Relaxed structures from a DFT study of an ordered monolayer of the thiol C12H10S (R-SH → RS* + H*, R = biphenyl-4-yl, H* on a surface anion) on bare Cu2O(111)

They can include metastable forms, forms that only their symmetry keeps from distorting, and reference structures, such as a clean host or a free molecule. Many lattices were held, and may come from another functional. Learned potentials proposed many of the starting structures, and made any amorphous part.

A slab (36 C, 32 Cu, 30 H, 16 O and 3 S atoms), relaxed in rev-vdW-DF2 with the first 24 atoms held:
117
Lattice="0 10.3618 0 -5.9824 0 0 0 0 36" pbc="T T F"
O -2.482 1.739 1
O -5.474 6.92 1
Cu -1.04 2.603 1.627
Cu -4.031 7.784 1.627
Cu -2.604 0.077 1.687
Cu -3.858 2.662 1.716
Cu -5.595 5.258 1.687
Cu -0.867 7.843 1.716
O -5.477 3.472 2.111
O -2.486 8.653 2.111
Cu -2.011 4.684 2.224
Cu -5.002 9.865 2.224
O -0.15 0.395 3.472
O -3.141 5.576 3.472
Cu -5.933 3.676 3.914
Cu -2.941 8.857 3.914
Cu -4.649 1.229 4.211
Cu -1.657 1.218 4.158
Cu -4.649 6.399 4.158
Cu -1.658 6.41 4.211
Cu -3.211 3.872 4.253
Cu -0.219 9.053 4.253
O -3.14 2.11 4.836
O -0.149 7.291 4.836
O -0.209 3.892 5.769
O -3.263 8.994 5.768
Cu -1.764 9.903 6.424
Cu -0.223 2.144 6.468
Cu -4.657 4.717 6.497
Cu -1.718 4.754 6.481
Cu -3.249 7.272 6.495
Cu -4.748 9.878 6.501
Cu -3.24 2.044 6.683
Cu -0.239 7.285 6.691
O -0.281 0.394 7.174
O -3.188 5.594 7.304
O -3.296 1.994 8.546
O -0.351 7.396 8.554
Cu -4.836 3.087 8.734
Cu -3.059 0.175 8.815
Cu -1.792 3.047 8.751
H -1.135 7.972 8.763
Cu -4.616 8.147 8.819
O -0.368 4.213 8.949
Cu -0.197 0.811 9.022
Cu -3.326 5.407 9.18
O -2.852 8.717 9.226
H -0.359 4.629 9.841
H -2.694 8.607 10.198
Cu -5.473 6.717 10.799
Cu -5.785 9.374 10.781
S -5.21 1.124 10.951
S -4.223 4.936 11.07
S -1.131 7.882 11.714
H -2.108 0.597 11.766
C -0.222 1.464 12.398
H -1.609 4.486 12.525
C -1.541 1.035 12.594
C -3.672 5.118 12.765
C -2.395 4.778 13.229
H -4.696 8.77 13.174
H -4.518 2.47 13.308
H -5.666 5.723 13.34
C -0.79 8.213 13.43
C -5.528 2.079 13.461
C -4.67 5.449 13.692
C -2.113 1.103 13.862
C -5.511 8.613 13.89
H -3.123 0.706 13.981
H -2.815 7.716 14.006
C -1.831 8.045 14.351
C -2.135 4.786 14.603
C -0.137 2.159 14.716
H -1.136 4.512 14.946
C -1.419 1.634 14.968
C -4.401 5.436 15.054
C -5.283 8.781 15.252
H -5.544 2.638 15.511
C -3.131 5.095 15.546
H -4.286 9.067 15.594
H -5.185 5.744 15.749
C -1.599 8.245 15.708
H -3.928 0.825 15.771
C -0.325 8.583 16.193
C -1.998 1.647 16.333
H -2.407 8.068 16.419
C -3.3 1.175 16.591
H -0.868 5.865 16.859
C -2.887 5.115 17.004
H -0.246 2.494 17.304
C -1.259 2.113 17.439
H -4.863 4.392 17.522
C -1.661 5.549 17.538
H -4.084 7.763 17.532
C -0.068 8.665 17.645
C -3.822 1.139 17.885
C -3.907 4.758 17.905
H -4.828 0.746 18.049
H -1.988 9.54 18.124
C -4.834 8.214 18.187
C -1.041 9.17 18.523
C -1.779 2.083 18.731
C -1.468 5.653 18.915
C -3.063 1.591 18.965
C -3.71 4.844 19.281
H -0.518 6.036 19.297
H -1.169 2.448 19.561
C -4.585 8.291 19.556
C -2.494 5.299 19.794
H -3.632 7.929 19.948
C -0.794 9.245 19.892
H -3.473 1.56 19.977
H -4.517 4.549 19.959
C -5.555 8.812 20.416
H -1.56 9.661 20.553
H -2.346 5.382 20.874
H -5.362 8.876 21.489

A slab (36 C, 32 Cu, 30 H, 16 O and 3 S atoms), relaxed in rev-vdW-DF2 with the first 24 atoms held:
117
Lattice="0 10.3618 0 -5.9824 0 0 0 0 36" pbc="T T F"
O -2.482 1.739 1
O -5.474 6.92 1
Cu -1.04 2.603 1.627
Cu -4.031 7.784 1.627
Cu -2.604 0.077 1.687
Cu -3.858 2.662 1.716
Cu -5.595 5.258 1.687
Cu -0.867 7.843 1.716
O -5.477 3.472 2.111
O -2.486 8.653 2.111
Cu -2.011 4.684 2.224
Cu -5.002 9.865 2.224
O -0.15 0.395 3.472
O -3.141 5.576 3.472
Cu -5.933 3.676 3.914
Cu -2.941 8.857 3.914
Cu -4.649 1.229 4.211
Cu -1.657 1.218 4.158
Cu -4.649 6.399 4.158
Cu -1.658 6.41 4.211
Cu -3.211 3.872 4.253
Cu -0.219 9.053 4.253
O -3.14 2.11 4.836
O -0.149 7.291 4.836
O -0.214 3.833 5.776
O -3.256 9.021 5.773
Cu -4.663 4.681 6.482
Cu -1.742 4.695 6.454
Cu -3.252 7.284 6.472
Cu -4.753 9.885 6.533
Cu -1.751 9.906 6.482
Cu -0.225 2.108 6.552
Cu -3.198 2.071 6.688
Cu -0.25 7.196 6.675
O -0.271 0.368 7.296
O -3.195 5.586 7.256
O -3.249 2.045 8.547
O -0.408 7.092 8.533
Cu -3.125 0.192 8.761
Cu -4.815 3.118 8.781
Cu -1.729 3.085 8.801
H -1.209 7.631 8.759
H -0.374 5.094 8.877
Cu -4.737 7.95 8.88
Cu -3.311 5.328 9.127
O -3.027 8.705 9.111
Cu -0.05 0.762 9.154
O -0.317 4.192 9.279
H -2.714 8.542 10.037
Cu -5.82 9.235 10.905
S -4.865 0.844 11.023
S -4.005 4.856 11.108
Cu -5.433 6.498 11.198
S -1.263 7.685 11.466
H -1.183 4.05 11.804
H -1.552 0.599 12.441
C -3.013 4.916 12.588
H -3.658 8.8 12.565
C -5.475 1.234 12.668
C -1.717 4.393 12.696
C -0.777 0.937 13.137
C -1.707 8.053 13.148
H -3.526 2.005 13.218
C -2.991 8.556 13.4
C -4.52 1.72 13.574
C -3.675 5.348 13.743
H -4.681 5.766 13.654
H -0.104 3.878 14.025
C -1.109 4.299 13.955
H -5.815 7.47 14.04
C -0.853 7.814 14.225
C -1.06 1.026 14.496
C -3.436 8.719 14.709
H -2.065 0.748 14.817
C -4.819 1.811 14.933
H -4.452 9.089 14.861
C -3.066 5.241 14.98
C -1.783 4.702 15.12
C -0.094 1.428 15.442
C -1.301 7.992 15.529
H -4.037 2.187 15.597
C -2.624 8.381 15.808
H -5.36 5.591 15.863
H -3.547 5.637 15.872
H -0.61 7.781 16.345
C -1.215 4.708 16.485
H -2.393 0.612 16.716
C -5.929 5.245 16.723
H -4.991 9.424 16.741
C -0.386 1.427 16.898
C -3.146 8.373 17.196
C -1.618 0.961 17.399
H -2.987 3.905 17.433
H -4.439 2.214 17.516
C -4.4 8.926 17.511
C -1.992 4.328 17.593
C -5.413 1.849 17.843
C -5.443 5.421 18.018
H -1.453 7.304 18.048
H -4.462 5.878 18.179
C -2.418 7.774 18.242
C -1.879 0.907 18.768
C -4.913 8.873 18.807
C -1.512 4.495 18.89
H -5.894 9.304 19.011
H -2.84 0.517 19.113
C -0.249 5.051 19.109
C -5.674 1.806 19.21
C -2.918 7.741 19.543
C -0.916 1.331 19.685
H -2.131 4.19 19.738
C -4.171 8.286 19.834
H -4.906 2.146 19.91
H -5.86 5.197 20.127
H -2.326 7.266 20.329
H -1.115 1.287 20.759
H -4.57 8.25 20.851

A slab (36 C, 32 Cu, 30 H, 16 O and 3 S atoms), relaxed in rev-vdW-DF2 with the first 24 atoms held:
117
Lattice="0 10.3618 0 -5.9824 0 0 0 0 36" pbc="T T F"
O -2.482 1.739 1
O -5.474 6.92 1
Cu -1.04 2.603 1.627
Cu -4.031 7.784 1.627
Cu -2.604 0.077 1.687
Cu -3.858 2.662 1.716
Cu -5.595 5.258 1.687
Cu -0.867 7.843 1.716
O -5.477 3.472 2.111
O -2.486 8.653 2.111
Cu -2.011 4.684 2.224
Cu -5.002 9.865 2.224
O -0.15 0.395 3.472
O -3.141 5.576 3.472
Cu -5.933 3.676 3.914
Cu -2.941 8.857 3.914
Cu -4.649 1.229 4.211
Cu -1.657 1.218 4.158
Cu -4.649 6.399 4.158
Cu -1.658 6.41 4.211
Cu -3.211 3.872 4.253
Cu -0.219 9.053 4.253
O -3.14 2.11 4.836
O -0.149 7.291 4.836
O -0.233 3.787 5.768
O -3.257 9.063 5.764
Cu -1.71 4.716 6.419
Cu -3.182 7.314 6.424
Cu -0.24 2.059 6.507
Cu -4.723 4.676 6.483
Cu -4.777 9.925 6.462
Cu -1.763 9.895 6.563
Cu -3.176 2.154 6.702
Cu -0.184 7.318 6.686
O -3.207 5.578 7.122
O -0.261 0.37 7.327
O -3.236 2.234 8.543
O -0.203 7.363 8.58
Cu -3.528 0.401 8.723
Cu -1.966 8.227 8.742
Cu -4.95 2.927 8.784
Cu -0.377 5.467 8.794
H -5.367 7.862 8.867
H -1.45 3.225 8.953
Cu -3.077 5.773 8.982
O -3.775 8.902 9.078
Cu -0.458 0.21 9.219
O -0.625 3.679 9.265
H -3.827 8.792 10.056
Cu -4.084 4.216 10.886
Cu -2.858 1.099 11.049
S -3.668 6.346 10.95
S -1.376 9.861 11.049
H -0.802 5.323 11.429
S -4.485 2.313 11.842
C -1.225 5.779 12.331
C -2.512 6.325 12.313
H -4.704 9.247 12.333
C -0.752 9.892 12.731
H -1.944 3.288 13.095
C -5.446 9.492 13.1
H -2.681 0.158 13.475
C -3.946 2.586 13.532
H -5.499 5.274 13.509
C -0.499 5.755 13.524
C -3.033 6.877 13.486
H -4.046 7.283 13.483
C -1.67 10.202 13.743
C -2.659 3.022 13.878
H -5.854 1.933 14.294
C -5.101 9.417 14.45
C -4.845 2.26 14.552
C -1.02 6.281 14.726
C -2.296 6.864 14.657
H -4.078 9.13 14.694
C -1.315 10.118 15.085
C -2.275 3.078 15.215
H -4.489 5.268 15.252
H -1.259 3.41 15.44
H -2.757 7.285 15.549
C -0.028 9.718 15.481
H -2.071 0.029 15.824
C -4.446 2.309 15.885
C -0.317 6.187 16.029
C -5.012 5.633 16.138
C -3.142 2.686 16.254
H -5.177 2.032 16.646
H -3.636 8.855 16.572
C -5.627 9.648 16.914
C -0.932 6.62 17.224
H -1.931 7.057 17.207
H -0.796 3.666 17.349
C -4.365 9.174 17.319
H -3.364 5.114 17.422
C -4.37 5.532 17.373
H -1.516 0.094 17.684
C -2.709 2.674 17.674
C -0.534 10.049 17.931
C -1.469 3.211 18.078
H -4.498 1.687 18.421
C -5.004 5.95 18.541
C -0.305 6.49 18.459
C -3.536 2.133 18.678
C -4.019 9.074 18.664
H -3.031 8.691 18.938
C -0.19 9.948 19.279
C -1.081 3.206 19.417
H -0.822 6.825 19.362
H -4.496 5.858 19.506
H -0.112 3.63 19.69
C -4.925 9.45 19.656
C -3.153 2.141 20.017
H -0.909 10.274 20.035
C -1.922 2.678 20.398
H -4.658 9.362 20.712
H -3.825 1.713 20.766
H -1.619 2.684 21.448

A slab (12 C, 16 Cu, 10 H, 8 O and 1 S atoms), relaxed in rev-vdW-DF2 with the first 12 atoms held:
47
Lattice="2.9912 -5.1809 0 2.9912 5.1809 0 0 0 36" pbc="T T F"
O 3.5 1.739 1
Cu 1.951 -2.578 1.627
Cu 3.378 0.077 1.687
Cu 2.124 2.662 1.716
O 3.496 -1.709 2.111
Cu 0.98 -0.497 2.224
O 2.842 -4.786 3.472
Cu 3.041 -1.505 3.914
Cu 1.334 1.229 4.211
Cu 4.325 1.218 4.158
Cu 2.772 3.872 4.253
O 2.842 2.11 4.836
O 2.747 -1.327 5.77
Cu 2.737 -3.042 6.506
Cu 1.241 -0.484 6.458
Cu 4.249 -0.476 6.48
Cu 2.663 2.029 6.688
O 5.749 0.394 7.167
O 2.417 2.03 8.528
Cu 3.916 3.139 8.819
Cu 3.892 -2.171 8.932
Cu 2.733 -4.733 9.049
O 2.426 -1.171 9.6
Cu 3.351 0.808 9.704
H 2.336 -1.398 10.558
S 5.01 0.297 11.086
H 3.367 2.583 11.84
C 2.374 -3.412 12.031
C 4.345 2.69 12.317
H 1.45 1.247 12.416
C 3.629 -3.233 12.635
C 1.571 -1.458 13.225
H 0.76 -0.755 13.421
C 3.835 -2.2 13.55
C 2.804 -1.302 13.878
H 1.815 3.06 14.047
H 5.016 0.227 14.345
C 2.98 -0.246 14.897
C 4.194 0.45 15.027
H 0.982 -0.459 15.703
C 1.924 0.094 15.763
H 2.294 -3.169 16.033
C 4.341 1.464 15.973
C 2.074 1.102 16.715
C 3.281 1.797 16.82
H 1.244 1.34 17.384
H 3.397 2.593 17.559

A slab (12 C, 16 Cu, 10 H, 8 O and 1 S atoms), relaxed in rev-vdW-DF2 with the first 12 atoms held:
47
Lattice="2.9912 -5.1809 0 2.9912 5.1809 0 0 0 36" pbc="T T F"
O 3.5 1.739 1
Cu 1.951 -2.578 1.627
Cu 3.378 0.077 1.687
Cu 2.124 2.662 1.716
O 3.496 -1.709 2.111
Cu 0.98 -0.497 2.224
O 2.842 -4.786 3.472
Cu 3.041 -1.505 3.914
Cu 1.334 1.229 4.211
Cu 4.325 1.218 4.158
Cu 2.772 3.872 4.253
O 2.842 2.11 4.836
O 2.752 -1.374 5.777
Cu 2.786 -3.101 6.484
Cu 1.263 -0.5 6.488
Cu 4.248 -0.539 6.542
Cu 2.881 2.016 6.686
O 5.749 0.362 7.207
O 2.888 1.831 8.52
Cu 4.189 -2.573 8.848
Cu 2.759 0.028 8.905
Cu 2.895 -4.881 9.089
O 2.692 -1.718 9.657
Cu 3.49 3.154 9.781
H 2.923 -1.562 10.601
S 2.853 4.754 11.136
H 3.97 -3.001 11.82
C 1.291 0.06 12.091
C 1.556 1.411 12.337
H 1.855 -1.974 12.595
C 2.066 -0.91 12.753
C 2.534 1.782 13.254
H 2.715 2.846 13.426
C 3.053 -0.531 13.663
C 3.293 0.825 13.948
H 3.604 -1.308 14.2
H 5.747 -0.26 14.43
C 4.284 1.241 14.963
C 5.509 0.567 15.103
H 3.062 2.851 15.745
C 4.022 2.331 15.815
C 3.456 -4.205 16.05
H 1.422 0.453 16.12
C 1.966 -2.447 16.767
C 3.186 -3.118 16.885
H 1.736 -1.607 17.428
H 3.922 -2.797 17.626

A slab (12 C, 16 Cu, 10 H, 8 O and 1 S atoms), relaxed in rev-vdW-DF2 with the first 12 atoms held:
47
Lattice="2.9912 -5.1809 0 2.9912 5.1809 0 0 0 36" pbc="T T F"
O 3.5 1.739 1
Cu 1.951 -2.578 1.627
Cu 3.378 0.077 1.687
Cu 2.124 2.662 1.716
O 3.496 -1.709 2.111
Cu 0.98 -0.497 2.224
O 2.842 -4.786 3.472
Cu 3.041 -1.505 3.914
Cu 1.334 1.229 4.211
Cu 4.325 1.218 4.158
Cu 2.772 3.872 4.253
O 2.842 2.11 4.836
O 2.769 -1.36 5.772
Cu 2.758 -3.086 6.463
Cu 1.283 -0.508 6.509
Cu 4.261 -0.493 6.478
Cu 2.711 2.025 6.696
O 5.761 0.377 7.167
O 2.62 1.869 8.547
Cu 4.34 2.587 8.818
Cu 2.756 0.05 8.916
Cu 2.875 -4.876 9.041
O 2.865 -1.736 9.608
Cu 2.056 3.262 9.817
H 2.559 -1.69 10.54
S 3 4.795 11.088
H 3.21 -0.719 12.017
C 4.906 0.613 12.102
C 3.617 0.196 12.445
H 3.44 -3.072 12.459
C 2.42 -3.397 12.694
C 2.862 0.91 13.368
C 1.661 -2.689 13.627
H 1.855 0.562 13.606
C 3.363 2.062 13.993
H 2.104 -1.817 14.118
H 3.178 4.747 14.431
C 2.564 2.761 15.022
C 2.583 4.161 15.135
H 1.742 0.943 15.868
C 1.75 2.035 15.912
C 4.799 -0.364 16.091
H 4.812 0.727 16.138
C 3.969 -2.491 16.871
C 3.99 -1.097 16.962
H 3.352 -3.076 17.559
H 3.38 -0.584 17.709

A slab (16 Cu and 8 O atoms), relaxed in rev-vdW-DF2 with the first 12 atoms held:
24
Lattice="2.9912 -5.1809 0 2.9912 5.1809 0 0 0 36" pbc="T T F"
O 3.5 1.739 1
Cu 1.951 -2.578 1.627
Cu 3.378 0.077 1.687
Cu 2.124 2.662 1.716
O 3.496 -1.709 2.111
Cu 0.98 -0.497 2.224
O 2.842 -4.786 3.472
Cu 3.041 -1.505 3.914
Cu 1.334 1.229 4.211
Cu 4.325 1.218 4.158
Cu 2.772 3.872 4.253
O 2.842 2.11 4.836
O 2.687 -1.311 5.745
Cu 2.74 -3.075 6.37
Cu 4.197 -0.439 6.413
Cu 1.209 -0.434 6.479
Cu 2.558 2.227 6.692
O 5.681 0.4 7.176
Cu 4.622 1.278 8.503
O 2.078 2.51 8.504
Cu 3.465 -1.85 8.997
Cu 2.19 0.728 9.028
Cu 3.616 3.381 9.075
O 2.076 -0.939 9.748
